Relaxed point defects in La5ScIn6 (Immm)

Each is one defect in a periodic cell, named by the atoms that it adds and removes. Nearby atoms may have rearranged, and its site needn't be the most stable one. Unless it was free, the lattice is the bulk crystal's, which may come from another functional.

One interstitial H atom (HIn18La15Sc3), relaxed in r2SCAN with the lattice free:
37
Lattice="0.0147 -7.4687 -0.0076 -8.4638 -11.1801 8.1798 -0.088 -0.0159 -16.472" pbc="T T T"
La -2.711 -7.544 -13.847
La -2.683 -3.871 -13.395
La -5.399 -7.423 -11.337
La -5.524 -11.173 -10.888
In -2.59 -9.174 -10.736
In -2.517 -5.868 -10.653
In -6.264 -13.396 -8.276
La -3.27 -11.252 -8.252
In -6.267 -9.053 -8.277
Sc -3.437 -7.525 -8.228
In -0.567 -5.951 -8.214
In -0.592 -1.62 -8.239
In -8.257 -16.63 -5.806
In -8.281 -13.315 -5.797
In -2.581 -9.186 -5.76
In -2.591 -5.834 -5.754
La -5.5 -11.233 -5.653
La -5.43 -7.495 -5.219
La -8.21 -11.233 -3.1
La -2.56 -3.769 -3.033
La -8.289 -14.963 -2.69
La -2.603 -7.502 -2.657
In -5.373 -12.906 -2.528
In -5.373 -9.567 -2.548
La -6.041 -14.998 -0.07
Sc -6.219 -11.203 -0.076
In -3.367 -9.672 -0.016
La -0.383 -7.5 0.003
In -3.385 -5.347 -0.022
Sc -0.571 -3.771 0.027
In -5.519 -12.899 2.321
In -5.372 -9.577 2.446
La -8.286 -14.961 2.594
La -8.234 -11.215 3.007
H -3.981 -5.79 3.784
In -8.15 -16.577 5.711
In -8.172 -13.293 5.72

One La vacancy (In24La19Sc4), relaxed in r2SCAN:
47
Lattice="-5.5149 7.7175 0 0 15.4351 0 0 30.8701 -16.55" pbc="T T T"
La 0 30.87 -16.364
Sc 0 34.511 -16.248
Sc 0 42.665 -16.248
La -2.821 30.87 -13.983
La -2.694 38.588 -13.983
In 0 36.532 -13.93
In 0 40.643 -13.93
La -2.757 34.729 -13.591
La -2.757 42.446 -13.591
In 0 29.143 -13.312
In 0 32.597 -13.312
La 0 23.153 -11.143
In -2.3 29.281 -11.002
In -2.3 32.46 -11.002
In -3.215 36.998 -11.002
In -3.215 40.177 -11.002
La 0 26.702 -10.9
La 0 35.039 -10.9
In 0 17.005 -8.714
In 0 29.3 -8.714
Sc -2.726 23.153 -8.393
La -2.757 27.011 -8.428
Sc -2.789 30.87 -8.393
La -2.757 34.729 -8.428
In 0 21.567 -8.038
In 0 24.738 -8.038
In -2.865 17.166 -5.83
In -2.65 21.421 -5.83
In -2.65 24.884 -5.83
In -2.865 29.139 -5.83
La 0 11.722 -5.641
La 0 15.435 -5.553
La 0 19.149 -5.641
La 0 23.153 -4.887
La -2.757 11.576 -3.142
La -2.757 19.294 -3.142
La -2.666 15.435 -2.741
La -2.849 23.153 -2.741
In 0 13.344 -2.477
In 0 17.526 -2.477
In 0 5.437 -2.356
In 0 9.998 -2.356
In -2.691 5.475 -0.058
La 0 7.718 -0.061
In -2.691 9.96 -0.058
In -2.824 13.192 -0.058
In -2.824 17.678 -0.058

One Sc vacancy (In24La20Sc3, net moment 0.7 μB), relaxed in r2SCAN:
47
Lattice="-5.5149 7.7175 0 0 15.4351 0 0 30.8701 -16.55" pbc="T T T"
In 0 28.744 -13.973
La -2.757 30.87 -14.01
In 0 32.996 -13.973
In 0 36.461 -13.973
In 0 40.714 -13.973
La -2.757 38.588 -13.778
La -2.757 34.772 -13.465
La -2.757 42.404 -13.465
La -0.002 23.153 -11.332
La -5.513 38.588 -11.332
La 0 27.011 -10.864
In -2.757 29.18 -10.923
In -2.757 32.561 -10.923
La 0 34.729 -10.864
In -2.757 24.794 -10.514
In -2.757 36.946 -10.514
In -0.347 21.596 -8.275
In -5.168 24.71 -8.275
In -0.347 24.71 -8.275
La -2.757 27.284 -8.275
Sc -2.757 30.87 -8.275
La -2.757 34.456 -8.275
In -5.168 37.031 -8.275
In -2.757 21.511 -6.036
In -2.757 24.794 -6.036
La 0 11.576 -5.686
La 0 19.294 -5.686
In -2.757 17.126 -5.627
In -2.757 29.18 -5.627
La -5.513 23.153 -5.218
La -0.002 23.153 -5.218
La -2.757 11.533 -3.085
La -2.757 19.337 -3.085
La -2.757 23.153 -2.772
In 0 5.591 -2.577
In 0 9.844 -2.577
In 0 13.309 -2.577
In 0 17.561 -2.577
La -2.757 15.435 -2.54
Sc 0 3.859 0
In -2.757 5.499 0
La -5.439 7.718 0
La -0.076 7.718 0
In -2.757 9.936 0
Sc 0 11.576 0
In -2.757 13.175 0
In -2.757 17.696 0

One In vacancy (In23La20Sc4), relaxed in r2SCAN:
47
Lattice="-5.5149 7.7175 0 0 15.4351 0 0 30.8701 -16.55" pbc="T T T"
La 0 30.931 -16.46
La 0 38.613 -16.513
Sc 0 42.434 -16.502
Sc 0 34.699 -16.335
In 0 28.742 -13.919
La -2.707 30.893 -13.931
In 0 36.579 -13.882
La -2.808 38.611 -13.931
In 0 40.742 -13.907
La -2.629 34.665 -13.621
La -2.886 42.382 -13.621
La 0 23.193 -11.199
La 0 30.827 -11.233
In -2.825 24.924 -10.956
In -2.771 29.063 -10.967
In -2.69 32.641 -10.956
In -2.744 36.781 -10.967
La 0 26.993 -10.897
La 0 34.712 -10.925
Sc -2.757 23.143 -8.389
Sc -2.758 30.86 -8.389
In 0 17.058 -8.252
La -2.758 27.008 -8.322
La -2.757 34.725 -8.322
In 0 21.494 -8.227
In 0 24.783 -8.165
In 0 29.224 -8.226
In -2.781 17.156 -5.788
In -2.763 21.428 -5.792
In -2.734 24.874 -5.788
In -2.752 29.145 -5.792
La 0 11.598 -5.563
La 0 19.269 -5.575
La 0 15.462 -5.184
La 0 23.105 -5.147
La -2.753 11.585 -3.089
La -2.761 19.303 -3.089
La -2.741 15.439 -2.696
La -2.774 23.156 -2.696
In 0 9.827 -2.536
In 0 13.347 -2.476
In 0 5.553 -2.433
In 0 17.617 -2.448
In -2.758 5.512 -0.03
In -2.82 9.961 -0.027
In -2.757 13.23 -0.03
In -2.695 17.678 -0.027
